Relaxed structures: Ia-3 Lu2O3(100) on C2/c BiVO4(010)

1 cell of Lu2O3(100) on 4 of BiVO4(010), with [010] along [001]; the film is strained by +0.0% and −0.2% in the plane and +0.2% along its normal. The learned potential PET-MAD placed the film on the substrate, for up to three pairs of terminations. DFT then relaxed up to 6 Å on each side of the interface, with the rest of the substrate held and the rest of the film rigid, and the same atoms of each slab alone.

The strained slab of Ia-3 Lu2O3(100) alone (64 Lu and 96 O atoms), relaxed in r2SCAN+rVV10:
160
Lattice="10.2208 0 0 0.0033 10.2354 0 0 0 35.84" pbc="T T F"
O 0.014 3.977 6.607
O 2.539 6.258 6.606
Lu 8.94 3.088 7.802
Lu 1.277 5.118 7.752
Lu 3.834 7.146 7.802
Lu 6.385 -0.001 8.195
O 8.114 1.232 8.613
O 4.658 9.002 8.612
O 2.695 3.755 8.881
O 7.507 4.098 8.895
O 5.266 6.136 8.896
O 10.078 6.479 8.881
O 5.371 1.258 9.393
O 10.139 3.662 9.396
O 2.633 6.571 9.394
O 7.402 8.975 9.392
Lu 3.903 5.001 10.107
Lu 8.87 5.232 10.106
Lu 6.75 2.656 10.217
Lu 6.024 7.576 10.218
Lu 8.801 0.037 10.305
Lu 1.562 2.816 10.32
Lu 0.99 7.417 10.32
Lu 3.972 10.195 10.306
O 0.041 1.406 11.217
O 2.512 8.826 11.218
O 5.188 3.625 11.261
O 7.585 6.608 11.262
O 2.818 1.361 11.515
O 9.955 8.872 11.515
O 7.501 1.013 11.575
O 2.421 4.179 11.638
O 0.132 6.054 11.638
O 5.272 9.219 11.575
O 7.946 3.811 11.7
O 4.827 6.422 11.7
Lu 1.278 10.234 12.391
Lu 6.387 5.116 12.455
Lu 8.948 2.248 12.787
Lu 3.846 2.905 12.784
Lu 8.928 7.327 12.784
Lu 3.826 7.985 12.787
Lu 1.277 5.117 13.18
Lu 6.388 10.234 13.154
O 4.817 1.328 13.909
O 9.939 3.787 13.906
O 2.835 6.445 13.907
O 7.954 8.903 13.908
O 0.181 1.006 14.027
O 5.285 4.133 14.023
O 7.49 6.097 14.022
O 2.373 9.229 14.027
O 7.61 1.452 14.355
O 2.514 3.659 14.353
O 0.04 6.577 14.353
O 5.167 8.778 14.354
Lu 0.942 2.568 15.357
Lu 6.051 2.567 15.356
Lu 3.833 5.117 15.358
Lu 8.943 5.116 15.358
Lu 1.613 7.665 15.358
Lu 6.726 7.665 15.356
Lu 3.834 10.233 15.357
Lu 8.946 10.232 15.355
O 2.497 1.454 16.361
O 7.625 3.655 16.361
O 5.151 6.578 16.36
O 0.06 8.78 16.36
O 5.29 1.003 16.685
O 0.175 4.132 16.692
O 2.379 6.1 16.692
O 7.488 9.226 16.687
O 9.928 1.327 16.805
O 4.829 3.787 16.807
O 7.946 6.445 16.806
O 2.845 8.903 16.805
Lu 6.387 5.117 17.585
Lu 1.28 10.232 17.574
Lu 3.827 2.222 17.919
Lu 8.945 2.892 17.924
Lu 3.829 7.34 17.924
Lu 8.947 8.011 17.918
Lu 1.278 5.116 18.268
Lu 6.389 10.234 18.258
O 7.944 1.327 19.037
O 2.842 3.785 19.038
O 9.929 6.446 19.038
O 4.83 8.904 19.035
O 2.378 0.98 19.151
O 7.482 4.111 19.156
O 5.293 6.124 19.156
O 0.176 9.251 19.152
O 5.149 1.459 19.482
O 0.055 3.661 19.484
O 2.501 6.57 19.484
O 7.626 8.777 19.483
Lu 8.942 0 20.487
Lu 1.614 2.547 20.485
Lu 6.722 2.548 20.487
Lu 3.834 5.115 20.484
Lu 8.943 5.115 20.486
Lu 0.943 7.685 20.485
Lu 6.054 7.685 20.486
Lu 3.834 10.234 20.487
O 0.039 1.46 21.489
O 5.168 3.662 21.489
O 7.61 6.572 21.491
O 2.516 8.773 21.49
O 7.488 0.983 21.821
O 2.376 4.109 21.816
O 0.181 6.121 21.814
O 5.287 9.249 21.821
O 2.834 1.327 21.935
O 7.954 3.785 21.934
O 4.819 6.444 21.934
O 9.941 8.905 21.936
Lu 6.387 5.115 22.723
Lu 1.277 10.234 22.691
Lu 8.93 2.219 23.077
Lu 3.83 2.86 23.08
Lu 8.945 7.37 23.082
Lu 3.841 8.011 23.077
Lu 6.39 10.232 23.401
Lu 1.278 5.113 23.459
O 0.133 0.935 24.242
O 4.82 1.289 24.179
O 7.954 8.938 24.181
O 2.418 9.293 24.242
O 5.268 4.105 24.318
O 7.505 6.125 24.319
O 9.951 3.757 24.354
O 2.828 6.47 24.352
O 7.582 1.508 24.609
O 5.195 8.718 24.607
O 2.507 3.696 24.651
O 0.051 6.532 24.652
Lu 0.995 2.305 25.573
Lu 3.946 5.082 25.602
Lu 8.827 5.145 25.599
Lu 1.558 7.92 25.573
Lu 6.025 2.451 25.69
Lu 6.747 7.775 25.692
Lu 8.854 0.136 25.802
Lu 3.918 10.09 25.8
O 2.643 1.443 26.501
O 7.44 3.821 26.527
O 5.339 6.402 26.536
O 10.134 8.786 26.498
O 5.299 0.988 27.022
O 10.079 1.375 27.041
O 2.699 8.849 27.038
O 7.478 9.236 27.029
O 4.652 3.87 27.305
O 8.129 6.347 27.309
Lu 6.389 5.109 27.705
Lu 3.842 2.014 28.101
Lu 8.937 8.207 28.1
Lu 1.278 10.229 28.192
O 2.551 1.153 29.334
O 10.22 9.076 29.337

The interface (32 Bi, 64 Lu, 224 O and 32 V atoms), relaxed in r2SCAN+rVV10:
352
Lattice="10.2208 0 0 0.0033 10.2354 0 0 0 60.48" pbc="T T F"
O 2.406 1.825 7.453
O 7.517 1.825 7.453
O 0.123 3.327 7.482
O 5.234 3.327 7.482
O 2.408 6.943 7.453
O 7.518 6.943 7.453
O 0.125 8.445 7.482
O 5.235 8.445 7.482
V 1.275 2.559 8.408
V 6.385 2.559 8.408
Bi 3.843 5.098 8.439
Bi 8.953 5.098 8.439
V 1.276 7.677 8.408
V 6.387 7.677 8.408
Bi 3.845 10.215 8.439
Bi 8.955 10.215 8.439
O 0.452 1.229 9.294
O 5.562 1.229 9.294
O 2.111 3.873 9.305
O 7.221 3.873 9.305
O 0.453 6.346 9.294
O 5.564 6.346 9.294
O 2.112 8.99 9.305
O 7.223 8.99 9.305
O 3.075 1.259 10.25
O 8.185 1.259 10.25
O 4.592 3.86 10.251
O 9.703 3.86 10.251
O 3.077 6.377 10.25
O 8.187 6.377 10.25
O 4.594 8.977 10.251
O 9.704 8.977 10.251
Bi 1.28 0.001 11.154
Bi 6.391 0.001 11.154
V 3.83 2.558 11.15
V 8.941 2.558 11.15
Bi 1.282 5.119 11.154
Bi 6.392 5.119 11.154
V 3.832 7.675 11.15
V 8.942 7.675 11.15
O 5.068 1.871 12.09
O 10.179 1.871 12.09
O 2.597 3.245 12.095
O 7.707 3.245 12.095
O 5.07 6.989 12.09
O 10.18 6.989 12.09
O 2.599 8.363 12.095
O 7.709 8.363 12.095
O 2.556 0.724 13.182
O 7.666 0.724 13.182
O 0.001 4.394 13.182
O 5.112 4.394 13.182
O 2.557 5.841 13.182
O 7.668 5.841 13.182
O 0.003 9.512 13.182
O 5.113 9.512 13.182
V 3.833 0 14.098
V 8.943 0 14.098
Bi 1.278 2.559 14.103
Bi 6.389 2.559 14.103
V 3.834 5.118 14.098
V 8.945 5.118 14.098
Bi 1.28 7.677 14.103
Bi 6.391 7.677 14.103
O 4.546 1.271 15.02
O 9.656 1.271 15.02
O 3.121 3.847 15.02
O 8.232 3.847 15.02
O 4.548 6.388 15.02
O 9.658 6.388 15.02
O 3.123 8.965 15.02
O 8.233 8.965 15.02
O 1.991 1.271 16.088
O 7.101 1.271 16.088
O 0.566 3.847 16.088
O 5.676 3.847 16.088
O 1.992 6.388 16.088
O 7.103 6.388 16.088
O 0.568 8.965 16.088
O 5.678 8.965 16.088
V 1.278 0 17.009
V 6.388 0 17.009
Bi 3.834 2.559 17.004
Bi 8.944 2.559 17.004
V 1.279 5.118 17.009
V 6.39 5.118 17.009
Bi 3.835 7.677 17.004
Bi 8.946 7.677 17.004
O 0.001 0.724 17.926
O 5.111 0.724 17.926
O 2.556 4.394 17.926
O 7.667 4.394 17.926
O 0.002 5.841 17.926
O 5.113 5.841 17.926
O 2.558 9.512 17.926
O 7.668 9.512 17.926
O 2.555 1.835 18.964
O 7.666 1.835 18.964
O 0.001 3.282 18.964
O 5.112 3.282 18.964
O 2.557 6.953 18.964
O 7.668 6.953 18.964
O 0.003 8.4 18.964
O 5.113 8.4 18.964
Bi 3.833 0 19.885
Bi 8.943 0 19.885
V 1.278 2.559 19.88
V 6.389 2.559 19.88
Bi 3.834 5.118 19.885
Bi 8.945 5.118 19.885
V 1.28 7.676 19.88
V 6.391 7.676 19.88
O 0.565 1.288 20.802
O 5.676 1.288 20.802
O 1.992 3.83 20.802
O 7.102 3.83 20.802
O 0.567 6.406 20.802
O 5.677 6.406 20.802
O 1.993 8.947 20.802
O 7.104 8.947 20.802
O 3.12 1.288 21.87
O 8.231 1.288 21.87
O 4.547 3.829 21.87
O 9.657 3.829 21.87
O 3.122 6.406 21.87
O 8.232 6.406 21.87
O 4.548 8.947 21.87
O 9.659 8.947 21.87
Bi 1.278 0 22.787
Bi 6.388 0 22.787
V 3.834 2.559 22.792
V 8.944 2.559 22.792
Bi 1.279 5.118 22.787
Bi 6.39 5.118 22.787
V 3.835 7.677 22.792
V 8.946 7.677 22.792
O 0 1.835 23.708
O 5.111 1.835 23.708
O 2.557 3.282 23.708
O 7.667 3.282 23.708
O 0.002 6.953 23.708
O 5.112 6.953 23.708
O 2.558 8.4 23.708
O 7.669 8.4 23.708
O 2.612 0.728 24.745
O 7.717 0.718 24.732
O 5.064 4.398 24.731
O 10.168 4.391 24.748
O 2.518 5.84 24.802
O 7.678 5.798 24.788
O 0.045 9.51 24.804
O 5.107 9.554 24.786
V 3.833 0.019 25.708
V 8.951 0 25.676
Bi 1.279 2.56 25.698
Bi 6.389 2.561 25.673
V 3.826 5.115 25.673
V 8.947 5.099 25.711
Bi 1.276 7.683 25.693
Bi 6.39 7.676 25.688
O 4.575 6.366 26.539
O 3.09 8.976 26.546
O 8.205 8.985 26.541
O 4.585 1.331 26.65
O 9.646 1.309 26.615
O 3.131 3.804 26.609
O 9.692 6.378 26.551
O 8.193 3.786 26.65
O 7.081 1.303 27.623
O 2.158 1.351 27.559
O 0.397 3.762 27.557
O 5.694 3.813 27.62
O 7.178 6.379 27.594
O 5.601 8.97 27.592
O 2.038 6.097 27.829
O 0.527 9.239 27.803
Bi 8.864 2.511 28.389
Bi 3.911 2.6 28.388
V 6.307 0.034 28.59
V 1.402 0.171 28.635
V 1.146 4.934 28.647
V 6.465 5.08 28.593
Bi 8.771 7.648 28.619
Bi 4.002 7.695 28.611
O 5.168 5.687 29.417
O 2.676 9.601 29.45
O 7.601 9.66 29.421
O 10.088 5.741 29.452
O 5.17 0.904 29.572
O 7.592 4.203 29.578
O 0.538 1.17 29.727
O 1.996 3.925 29.741
O 7.698 6.866 30.196
O 5.066 8.472 30.197
Lu 8.926 5.485 31.321
Lu 3.835 9.846 31.323
Lu 1.268 2.547 31.57
Lu 6.379 7.665 31.658
O 2.994 1.324 32.224
O 9.762 3.771 32.223
O 0.078 6.563 32.437
O 2.461 8.767 32.435
O 4.923 6.29 32.513
O 7.836 9.038 32.514
O 0.24 1.28 32.912
O 2.294 3.813 32.914
O 7.64 6.235 32.874
O 5.119 9.093 32.875
Lu 0.926 5.154 33.748
Lu 3.733 7.598 33.69
Lu 9.026 7.73 33.691
Lu 1.611 10.175 33.747
Lu 3.632 2.544 33.869
Lu 9.124 2.55 33.868
Lu 6.069 5.33 33.936
Lu 6.69 9.998 33.937
O 5.136 1.134 34.781
O 7.62 3.959 34.781
O 2.465 6.19 34.814
O 0.072 9.139 34.814
O 7.928 1.185 35.109
O 4.829 3.909 35.11
O 2.365 1.53 35.152
O 0.17 3.562 35.152
O 5.234 6.736 35.217
O 7.525 8.592 35.218
O 9.925 6.351 35.257
O 2.833 8.977 35.256
Lu 6.378 2.546 35.965
Lu 1.269 7.664 36.012
Lu 3.821 0.303 36.352
Lu 8.934 4.789 36.352
Lu 3.797 5.463 36.356
Lu 8.963 9.866 36.357
Lu 1.267 2.546 36.73
Lu 6.38 7.663 36.761
O 9.919 1.216 37.48
O 2.834 3.877 37.479
O 7.937 6.335 37.478
O 4.822 8.993 37.477
O 5.283 1.538 37.598
O 7.473 3.551 37.598
O 2.371 6.683 37.593
O 0.168 8.647 37.593
O 2.491 1.093 37.926
O 0.047 4.002 37.925
O 5.142 6.203 37.924
O 7.618 9.121 37.924
Lu 3.825 2.548 38.926
Lu 8.934 2.547 38.928
Lu 1.606 5.115 38.926
Lu 6.715 5.115 38.929
Lu 3.825 7.664 38.929
Lu 8.936 7.663 38.928
Lu 0.935 10.213 38.927
Lu 6.046 10.213 38.928
O 7.599 1.09 39.932
O 5.16 4 39.931
O 0.033 6.202 39.931
O 2.508 9.125 39.931
O 0.172 1.542 40.256
O 2.367 3.554 40.258
O 7.481 6.68 40.263
O 5.279 8.649 40.263
O 4.809 1.218 40.376
O 7.946 3.877 40.376
O 2.828 6.335 40.377
O 9.933 8.993 40.378
Lu 6.38 2.548 41.145
Lu 1.269 7.663 41.156
Lu 8.929 0.323 41.49
Lu 3.828 4.769 41.489
Lu 8.931 5.44 41.495
Lu 3.829 9.888 41.495
Lu 1.268 2.546 41.829
Lu 6.381 7.664 41.839
O 2.825 1.217 42.607
O 9.931 3.876 42.606
O 4.811 6.334 42.609
O 7.946 8.995 42.608
O 7.48 1.565 42.722
O 5.277 3.529 42.723
O 0.175 6.656 42.727
O 2.365 8.669 42.727
O 0.03 1.086 43.053
O 2.506 4.003 43.053
O 7.603 6.21 43.055
O 5.159 9.12 43.054
Lu 3.824 2.545 44.058
Lu 8.934 2.546 44.058
Lu 0.934 5.095 44.057
Lu 6.044 5.095 44.056
Lu 3.825 7.665 44.057
Lu 8.937 7.665 44.055
Lu 1.606 10.232 44.058
Lu 6.718 10.233 44.056
O 5.141 1.085 45.06
O 7.617 4.007 45.061
O 2.491 6.208 45.061
O 0.052 9.118 45.06
O 2.369 1.562 45.392
O 0.167 3.531 45.392
O 5.284 6.659 45.385
O 7.479 8.671 45.387
O 7.936 1.217 45.506
O 4.821 3.876 45.507
O 9.921 6.336 45.505
O 2.837 8.995 45.505
Lu 6.377 2.546 46.262
Lu 1.269 7.665 46.294
Lu 3.811 0.326 46.648
Lu 8.943 4.769 46.648
Lu 3.826 5.41 46.653
Lu 8.935 9.921 46.651
Lu 1.269 2.548 46.972
Lu 6.381 7.667 47.03
O 9.922 1.256 47.75
O 5.236 1.61 47.813
O 7.518 3.487 47.813
O 2.834 3.842 47.752
O 7.93 6.31 47.923
O 2.387 6.655 47.89
O 0.151 8.675 47.889
O 4.834 9.024 47.925
O 2.463 1.037 48.18
O 0.075 4.062 48.178
O 5.153 6.248 48.223
O 7.611 9.084 48.222
Lu 6.096 0.24 49.144
Lu 6.66 4.86 49.144
Lu 3.709 7.635 49.17
Lu 9.049 7.699 49.172
Lu 0.905 0.094 49.261
Lu 1.628 5.005 49.263
Lu 3.736 2.409 49.373
Lu 9.018 2.69 49.371
O 7.745 1.101 50.072
O 5.014 3.994 50.069
O 0.22 6.379 50.107
O 2.323 8.959 50.098
O 4.961 1.17 50.612
O 0.181 1.556 50.593
O 2.358 3.544 50.599
O 7.8 3.931 50.609
O 3.01 6.433 50.88
O 9.756 8.91 50.875
Lu 1.271 7.671 51.276
Lu 8.943 0.531 51.672
Lu 3.817 4.574 51.671
Lu 6.377 2.552 51.763
O 7.654 1.392 52.905
O 5.1 3.704 52.908

The interface (32 Bi, 64 Lu, 224 O and 32 V atoms), relaxed in r2SCAN+rVV10:
352
Lattice="10.2208 0 0 0.0033 10.2354 0 0 0 60.48" pbc="T T F"
O 2.017 1.145 7.595
O 7.127 1.145 7.595
O 0.517 3.979 7.6
O 5.628 3.979 7.6
O 2.018 6.263 7.595
O 7.129 6.263 7.595
O 0.519 9.097 7.6
O 5.629 9.097 7.6
V 1.276 0.001 8.537
V 6.386 0.001 8.537
V 1.277 5.119 8.537
V 6.388 5.119 8.537
Bi 3.841 2.563 8.57
Bi 8.951 2.563 8.57
Bi 3.843 7.68 8.57
Bi 8.953 7.68 8.57
O 5.075 0.831 9.443
O 10.186 0.831 9.443
O 2.606 4.291 9.423
O 7.717 4.291 9.423
O 5.077 5.949 9.443
O 10.188 5.949 9.443
O 2.608 9.409 9.423
O 7.718 9.409 9.423
O 2.585 1.801 10.382
O 7.695 1.801 10.382
O 5.09 3.321 10.375
O 10.201 3.321 10.375
O 2.587 6.919 10.382
O 7.697 6.919 10.382
O 5.092 8.439 10.375
O 10.202 8.439 10.375
Bi 3.835 -0.001 11.28
Bi 8.945 -0.001 11.28
V 1.279 2.558 11.278
V 6.389 2.558 11.278
Bi 3.837 5.117 11.28
Bi 8.947 5.117 11.28
V 1.281 7.675 11.278
V 6.391 7.675 11.278
O 0.594 1.327 12.224
O 5.704 1.327 12.224
O 1.96 3.794 12.218
O 7.07 3.794 12.218
O 0.595 6.445 12.224
O 5.705 6.445 12.224
O 1.961 8.912 12.218
O 7.072 8.912 12.218
O 3.12 1.288 13.326
O 8.231 1.288 13.326
O 4.547 3.829 13.326
O 9.657 3.829 13.326
O 3.122 6.406 13.326
O 8.232 6.406 13.326
O 4.548 8.947 13.326
O 9.659 8.947 13.326
Bi 1.278 0 14.243
Bi 6.388 0 14.243
V 3.834 2.559 14.248
V 8.944 2.559 14.248
Bi 1.279 5.118 14.243
Bi 6.39 5.118 14.243
V 3.835 7.677 14.248
V 8.946 7.677 14.248
O 0 1.835 15.164
O 5.111 1.835 15.164
O 2.557 3.282 15.164
O 7.667 3.282 15.164
O 0.002 6.953 15.164
O 5.112 6.953 15.164
O 2.558 8.4 15.164
O 7.669 8.4 15.164
O 2.556 0.724 16.202
O 7.666 0.724 16.202
O 0.001 4.394 16.202
O 5.112 4.394 16.202
O 2.557 5.841 16.202
O 7.668 5.841 16.202
O 0.003 9.512 16.202
O 5.113 9.512 16.202
V 3.833 0 17.118
V 8.943 0 17.118
Bi 1.278 2.559 17.123
Bi 6.389 2.559 17.123
V 3.834 5.118 17.118
V 8.945 5.118 17.118
Bi 1.28 7.677 17.123
Bi 6.391 7.677 17.123
O 4.546 1.271 18.04
O 9.656 1.271 18.04
O 3.121 3.847 18.04
O 8.232 3.847 18.04
O 4.548 6.388 18.04
O 9.658 6.388 18.04
O 3.123 8.965 18.04
O 8.233 8.965 18.04
O 1.991 1.271 19.108
O 7.101 1.271 19.108
O 0.566 3.847 19.108
O 5.676 3.847 19.108
O 1.992 6.388 19.108
O 7.103 6.388 19.108
O 0.568 8.965 19.108
O 5.678 8.965 19.108
V 1.278 0 20.03
V 6.388 0 20.03
Bi 3.834 2.559 20.025
Bi 8.944 2.559 20.025
V 1.279 5.118 20.03
V 6.39 5.118 20.03
Bi 3.835 7.677 20.025
Bi 8.946 7.677 20.025
O 0.001 0.724 20.946
O 5.111 0.724 20.946
O 2.556 4.394 20.946
O 7.667 4.394 20.946
O 0.002 5.841 20.946
O 5.113 5.841 20.946
O 2.558 9.512 20.946
O 7.668 9.512 20.946
O 2.555 1.835 21.984
O 7.666 1.835 21.984
O 0.001 3.282 21.984
O 5.112 3.282 21.984
O 2.557 6.953 21.984
O 7.668 6.953 21.984
O 0.003 8.4 21.984
O 5.113 8.4 21.984
Bi 3.833 0 22.905
Bi 8.943 0 22.905
V 1.278 2.559 22.9
V 6.389 2.559 22.9
Bi 3.834 5.118 22.905
Bi 8.945 5.118 22.905
V 1.28 7.676 22.9
V 6.391 7.676 22.9
O 0.565 1.288 23.822
O 5.676 1.288 23.822
O 1.992 3.83 23.822
O 7.102 3.83 23.822
O 0.567 6.406 23.822
O 5.677 6.406 23.822
O 1.993 8.947 23.822
O 7.104 8.947 23.822
O 9.65 8.904 24.849
O 3.199 1.375 24.872
O 9.619 3.804 24.897
O 8.198 6.388 24.916
O 3.182 6.489 24.907
O 8.236 1.3 24.983
O 4.534 3.85 24.963
O 4.551 8.966 24.971
Bi 1.28 5.151 25.766
V 8.933 7.665 25.799
Bi 1.254 10.207 25.799
V 3.837 2.574 25.864
V 8.926 2.587 25.873
Bi 6.343 5.152 25.867
V 3.868 7.692 25.902
Bi 6.405 10.191 25.869
O 2.481 3.33 26.692
O 10.167 6.885 26.702
O 7.647 8.362 26.745
O 0.006 1.835 26.753
O 5.186 1.842 26.767
O 7.637 3.3 26.819
O 5.224 6.982 26.76
O 2.566 8.463 26.779
O 10.179 9.557 27.508
O 2.597 0.888 27.567
O 0.023 4.282 27.626
O 2.594 5.97 27.557
O 5.067 9.409 27.846
O 4.929 4.378 27.882
O 7.589 0.748 27.998
O 7.594 5.785 28.027
Bi 1.345 2.597 28.455
V 3.775 0.061 28.599
Bi 6.243 2.541 28.601
Bi 1.317 7.579 28.615
V 9.052 10.184 28.65
V 8.974 4.884 28.701
Bi 6.525 7.63 28.733
V 3.694 5.299 28.786
O 4.48 1.285 29.483
O 4.8 6.474 29.537
O 8.619 8.836 29.474
O 8.486 3.541 29.616
O 2.888 4.041 29.617
O 2.766 9.351 29.615
O 10.015 0.948 29.729
O 9.878 5.888 29.666
O 2.383 6.47 30.025
Lu 1.151 5.175 31.328
Lu 1.366 10.22 31.324
Lu 8.867 2.19 31.531
Lu 3.818 7.178 31.574
O 7.356 0.892 32.146
O 0.405 3.381 32.066
O 5.239 5.808 32.305
O 2.071 8.57 32.254
O 2.656 1.095 32.363
O 7.885 8.105 32.352
O 10.076 6.158 32.478
O 10.098 0.728 32.609
O 2.552 5.874 32.74
O 4.864 8.537 32.729
O 7.811 3.451 32.79
Lu 6.398 7.229 33.497
Lu 8.466 9.72 33.488
Lu 6.489 2.053 33.688
Lu 1.257 2.152 33.703
Lu 9.173 4.732 33.738
Lu 3.498 9.792 33.693
Lu 4.131 4.857 33.798
Lu 1.136 7.3 33.758
O 5.016 0.708 34.675
O 2.554 3.609 34.668
O 7.65 5.807 34.714
O 10.074 8.771 34.678
O 7.785 1.13 35
O 10.017 3.14 35
O 5.349 3.478 34.967
O 2.648 8.274 35.03
O 2.235 0.835 35.145
O 4.875 6.281 35.07
O 7.277 8.601 35.067
O 0.188 5.961 35.215
Lu 3.793 2.155 35.882
Lu 8.832 7.314 35.889
Lu 6.337 5.06 36.235
Lu 1.202 9.501 36.235
Lu 6.336 10.143 36.224
Lu 1.212 4.376 36.251
Lu 8.886 2.144 36.575
Lu 3.765 7.289 36.596
O 2.209 5.945 37.35
O 0.222 0.826 37.352
O 7.309 3.487 37.353
O 5.326 8.604 37.351
O 4.861 1.152 37.471
O 2.672 3.165 37.471
O 7.776 6.292 37.467
O 9.981 8.256 37.466
O 7.655 0.702 37.798
O 10.101 3.611 37.799
O 5.005 5.818 37.797
O 2.531 8.736 37.797
Lu 1.213 2.156 38.799
Lu 6.322 2.156 38.801
Lu 3.433 4.726 38.801
Lu 8.543 4.726 38.8
Lu 1.214 7.275 38.802
Lu 6.324 7.276 38.802
Lu 4.105 9.824 38.802
Lu 9.217 9.823 38.8
O 2.548 0.703 39.804
O 4.989 3.613 39.805
O 10.116 5.814 39.805
O 7.643 8.737 39.804
O 9.976 1.15 40.131
O 7.781 3.162 40.129
O 2.666 6.29 40.136
O 4.87 8.259 40.136
O 5.333 0.826 40.249
O 2.198 3.485 40.249
O 7.32 5.946 40.251
O 0.217 8.604 40.25
Lu 3.768 2.156 41.018
Lu 8.878 7.276 41.029
Lu 6.318 4.38 41.363
Lu 1.215 5.051 41.368
Lu 6.32 9.498 41.368
Lu 1.218 10.17 41.362
Lu 8.877 2.158 41.702
Lu 3.769 7.275 41.712
O 7.318 0.828 42.479
O 0.214 3.486 42.48
O 5.334 5.944 42.481
O 2.2 8.605 42.482
O 2.664 1.174 42.596
O 4.869 3.138 42.596
O 9.973 6.27 42.601
O 7.784 8.283 42.6
O 10.114 0.701 42.927
O 7.64 3.618 42.926
O 2.546 5.819 42.928
O 4.992 8.729 42.928
Lu 1.212 2.158 43.931
Lu 6.322 2.157 43.931
Lu 4.105 4.706 43.929
Lu 9.213 4.707 43.931
Lu 1.213 7.274 43.93
Lu 6.325 7.273 43.928
Lu 3.434 9.844 43.929
Lu 8.545 9.844 43.93
O 5.004 0.697 44.934
O 2.53 3.619 44.933
O 7.66 5.821 44.934
O 10.101 8.731 44.935
O 7.775 1.173 45.265
O 9.979 3.141 45.265
O 4.867 6.268 45.26
O 2.673 8.28 45.258
O 2.208 0.828 45.38
O 5.325 3.486 45.379
O 0.224 5.944 45.378
O 7.31 8.603 45.378
Lu 3.769 2.145 46.173
Lu 8.864 7.278 46.185
Lu 1.195 4.376 46.512
Lu 6.33 5.045 46.523
Lu 1.19 9.537 46.516
Lu 6.327 10.156 46.529
Lu 8.93 2.117 46.875
Lu 3.763 7.296 46.854
O 7.326 3.454 47.604
O 5.329 8.588 47.65
O 0.279 0.848 47.671
O 2.656 3.16 47.691
O 2.201 5.968 47.739
O 9.972 8.287 47.731
O 4.886 1.162 47.751
O 7.744 6.286 47.808
O 10.088 3.67 48.038
O 7.675 0.615 48.074
O 4.984 5.843 48.116
O 2.525 8.745 48.064
Lu 3.378 4.595 48.972
Lu 1.079 7.381 49.024
Lu 6.44 2.104 49.089
Lu 8.562 4.657 49.122
Lu 6.254 7.259 49.126
Lu 3.979 9.928 49.112
Lu 1.108 2.236 49.344
Lu 9.312 9.999 49.302
O 4.986 3.579 49.964
O 10.007 5.954 49.993
O 2.64 0.932 50.092
O 9.737 1.423 50.319
O 7.657 3.257 50.44
O 7.668 8.779 50.433
O 2.268 3.723 50.515
O 4.831 8.342 50.469
O 5.397 0.844 50.578
O 0.234 8.561 50.553
O 7.191 6.067 50.792
Lu 9.005 7.248 51.19
Lu 3.737 2.391 51.277
Lu 6.26 4.226 51.526
Lu 6.076 9.48 51.527
O 5.034 3.124 52.735
